Relaxed crystal structures

TmFe2O4 (R-3m), relaxed in r2SCAN:
{"group": "R-3m", "cell": {"a": 3.433, "c": 24.774}, "sites": [["Tm", "3a", 0, 0, 0], ["Fe", "6c", 0, 0, 0.2127], ["O", "6c", 0, 0, 0.1269], ["O", "6c", 0, 0, 0.2918]]}
